Relaxed surfaces of SBF7 (P63mc)

Miller indices refer to the conventional cell with roughly a = 6.0 Å, c = 9.3 Å. A slab's termination, or an adsorbate's site, needn't be the most stable one. Unless it was free, the lattice is the bulk crystal's, which may come from another functional.

A (0001) slab (4 B, 28 F and 4 S atoms), relaxed in r2SCAN+rVV10 with the first 18 atoms held:
36
Lattice="5.9538 0 0 -2.9769 5.1562 0 0 0 29.0747" pbc="T T F"
F 1.833 1.058 11.318
F 4.121 1.058 11.318
F 2.977 3.039 11.318
F 0 3.437 11.356
S 2.977 1.719 12.102
B 0 3.437 12.727
F -1.141 2.779 13.238
F 1.141 2.779 13.238
F 0 4.755 13.238
F 0 2.117 15.836
F -1.144 4.098 15.836
F 1.144 4.098 15.836
F 2.977 1.719 15.875
S 0 3.437 16.62
B 2.977 1.719 17.245
F 2.977 0.401 17.756
F 1.836 2.377 17.756
F 4.118 2.377 17.756
F 2.977 1.719 6.808
F 0 2.122 6.809
F -1.14 4.095 6.809
F 1.14 4.095 6.809
S 0 3.437 7.613
B 2.977 1.719 8.184
F 2.977 0.4 8.687
F 1.835 2.378 8.687
F 4.119 2.378 8.687
F 1.836 1.06 20.377
F 4.118 1.06 20.377
F 2.977 3.037 20.377
F 0 3.437 20.38
S 2.977 1.719 21.175
B 0 3.437 21.763
F -1.143 2.778 22.258
F 1.143 2.778 22.258
F 0 4.757 22.258

A (11-20) slab (8 B, 56 F and 8 S atoms), relaxed in r2SCAN+rVV10 with the first 28 atoms held:
72
Lattice="9.0365 0 0 0 10.3123 0 0 0 24.8179" pbc="T T F"
F 3.741 2.117 10.92
B 0.632 3.437 10.92
S 4.525 3.437 10.92
F 8.297 3.437 10.92
F 1.143 4.755 10.92
F 5.661 5.558 10.92
S 0.007 6.875 10.92
F 3.779 6.875 10.92
B 5.15 6.875 10.92
F 8.259 8.195 10.92
F 1.143 2.779 12.061
F 3.741 4.098 12.064
F 8.259 6.215 12.064
F 5.661 7.534 12.061
F 8.259 1.058 12.754
F 5.661 2.377 12.757
F 1.143 7.935 12.757
F 3.741 9.254 12.754
F 5.661 0.401 13.897
S 0.007 1.719 13.897
F 3.779 1.719 13.897
B 5.15 1.719 13.897
F 8.259 3.039 13.897
F 3.741 7.273 13.897
B 0.632 8.594 13.897
S 4.525 8.594 13.897
F 8.297 8.594 13.897
F 1.143 9.911 13.897
F 8.7 0.903 6.71
F 4.182 9.41 6.71
F 5.898 1.807 6.88
F 1.38 8.505 6.88
F 8.661 3.026 7.537
F 4.143 7.286 7.537
S 0.236 1.656 7.924
F 3.847 1.701 7.92
F 8.365 8.611 7.92
S 4.755 8.656 7.924
B 5.214 1.631 8.05
B 0.695 8.682 8.05
F 5.556 0.312 8.582
F 1.038 10 8.582
F 8.193 1.282 8.928
F 3.675 9.031 8.928
F 5.673 2.546 9.029
F 1.154 7.767 9.029
F 1.145 2.78 9.774
F 3.731 4.104 9.788
F 8.249 6.209 9.788
F 5.663 7.532 9.774
F 8.249 1.053 15.03
F 5.663 2.376 15.044
F 1.145 7.937 15.044
F 3.731 9.26 15.03
F 1.154 2.61 15.789
F 5.673 7.702 15.789
F 3.675 3.874 15.89
F 8.193 6.438 15.89
F 1.038 4.844 16.236
F 5.556 5.468 16.236
B 0.695 3.525 16.768
B 5.214 6.787 16.768
S 4.755 3.5 16.894
F 8.365 3.455 16.898
S 0.236 6.812 16.894
F 3.847 6.858 16.898
F 4.143 2.13 17.281
F 8.661 8.183 17.281
F 1.38 3.349 17.938
F 5.898 6.963 17.938
F 4.182 4.254 18.108
F 8.7 6.059 18.108

A (10-10) slab (6 B, 42 F and 6 S atoms), relaxed in r2SCAN+rVV10:
54
Lattice="5.9538 0 0 0 9.0365 0 0 0 28.2656" pbc="T T F"
F 2.977 5.596 6.789
F 1.843 8.254 7.451
F 4.111 8.254 7.451
B 2.977 5.137 8.078
S 2.977 9.025 8.14
F 2.977 3.764 8.18
F 0 3.775 8.485
F 1.834 5.673 8.766
F 4.12 5.673 8.766
F 1.145 1.105 9.128
F 4.809 1.105 9.128
F 2.977 8.268 9.457
B 0 0.613 9.811
S 0 4.575 9.793
F 0 8.281 9.833
F 1.138 3.789 10.47
F 4.816 3.789 10.47
F 0 1.159 11.102
F 0 5.725 11.966
F 1.142 8.306 12.638
F 4.812 8.306 12.638
S 0 0.061 13.293
F 0 3.838 13.277
B 0 5.21 13.273
F 2.977 3.815 13.644
F 1.141 5.718 13.942
F 4.813 5.718 13.942
F 1.836 1.2 14.323
F 4.118 1.2 14.323
F 0 8.334 14.621
B 2.977 0.691 14.993
S 2.977 4.58 14.973
F 2.977 8.357 14.989
F 1.835 3.788 15.628
F 4.119 3.788 15.628
F 2.977 1.207 16.3
F 2.977 5.677 17.164
F 1.839 8.307 17.795
F 4.115 8.307 17.795
F 2.977 3.763 18.432
S 2.977 0.056 18.472
B 2.977 5.131 18.454
F 0 3.75 18.809
F 1.832 5.624 19.138
F 4.122 5.624 19.138
F 1.143 1.155 19.499
F 4.811 1.155 19.499
F 2.977 8.294 19.78
S 0 4.506 20.125
F 0 8.282 20.086
B 0 0.619 20.188
F 1.134 3.736 20.814
F 4.82 3.736 20.814
F 0 1.078 21.477

A (21-30) slab (12 B, 84 F and 12 S atoms), relaxed in r2SCAN+rVV10 with the first 44 atoms held:
108
Lattice="9.0365 0 0 0 15.7523 0 0 0 26.4833" pbc="T T F"
F 8.259 7.012 10.944
F 3.741 13.33 10.893
F 5.661 3.113 10.989
F 8.259 1.818 11.241
F 3.741 4.933 11.344
F 1.143 3.638 11.596
F 3.741 15.492 11.641
F 8.259 9.173 11.693
S 0.007 7.876 11.942
F 3.779 7.876 11.942
B 5.15 7.876 11.942
F 1.143 14.196 11.888
F 5.661 6.583 12.191
F 1.143 5.794 12.343
B 0.632 4.501 12.592
S 4.525 4.501 12.592
F 8.297 4.501 12.592
F 5.661 13.933 12.647
F 3.741 3.204 12.842
F 5.661 8.739 12.938
F 8.259 12.638 12.893
F 8.259 7.444 13.19
F 3.741 10.559 13.293
F 1.143 9.264 13.545
F 3.741 5.365 13.59
F 8.259 14.799 13.642
F 1.143 4.069 13.837
S 0.007 13.502 13.891
F 3.779 13.502 13.891
B 5.15 13.502 13.891
F 5.661 12.208 14.14
F 1.143 11.42 14.292
B 0.632 10.127 14.541
S 4.525 10.127 14.541
F 8.297 10.127 14.541
F 5.661 3.807 14.595
F 8.259 2.511 14.842
F 3.741 8.83 14.79
F 5.661 14.364 14.887
F 8.259 13.07 15.139
F 3.741 0.432 15.242
F 3.741 10.991 15.539
F 1.143 14.89 15.494
F 8.259 4.672 15.591
F 1.99 11.616 6.492
F 1.655 13.841 6.925
F 6.213 12.338 7.003
F 6.579 9.57 7.067
F 4.059 13.022 7.418
F 0.666 8.9 7.506
F 0.161 12.312 7.674
S 1.682 12.507 7.702
B 5.229 12.42 7.941
F 4.826 8.563 8.149
F 4.848 11.109 8.378
F 6.951 7.82 8.473
S 6.195 9.166 8.495
F 5.624 2.619 8.76
B 0.658 9.437 8.76
F 1.6 10.505 8.856
F 8.344 1.375 8.984
F 8.41 9.977 9.051
F 5.655 13.15 9.062
F 3.753 15.058 9.395
F 1.067 13.906 9.622
F 8.309 3.527 9.711
F 0.987 8.496 9.743
S 0.038 2.231 10.03
F 3.76 2.224 10.049
B 5.136 2.24 9.982
F 5.644 0.929 10.3
F 1.132 0.259 10.498
S 4.537 14.635 10.648
F 5.662 8.309 10.698
B 0.597 14.691 10.687
F 8.272 14.737 10.731
F 3.753 3.266 15.753
B 5.115 3.311 15.797
S 0.019 3.368 15.836
F 1.144 9.693 15.785
F 5.65 1.992 15.985
F 1.126 1.322 16.183
F 8.278 0.027 16.434
B 0.618 0.011 16.502
S 4.556 0.019 16.454
F 5.505 9.506 16.74
F 3.791 14.476 16.773
F 5.585 4.097 16.862
F 8.271 2.944 17.088
F 1.137 4.852 17.422
F 3.891 8.025 17.433
F 3.826 0.875 17.5
F 6.118 7.498 17.627
B 5.177 8.566 17.723
F 1.106 15.384 17.723
S 1.677 8.837 17.988
F 2.433 10.182 18.01
F 0.33 6.894 18.106
F 0.308 9.44 18.334
B 0.711 5.583 18.542
S 6.2 5.495 18.781
F 4.679 5.69 18.809
F 5.184 9.103 18.977
F 8.577 4.98 19.065
F 2.061 8.433 19.416
F 1.695 5.665 19.481
F 6.174 4.161 19.558
F 6.508 6.387 19.991
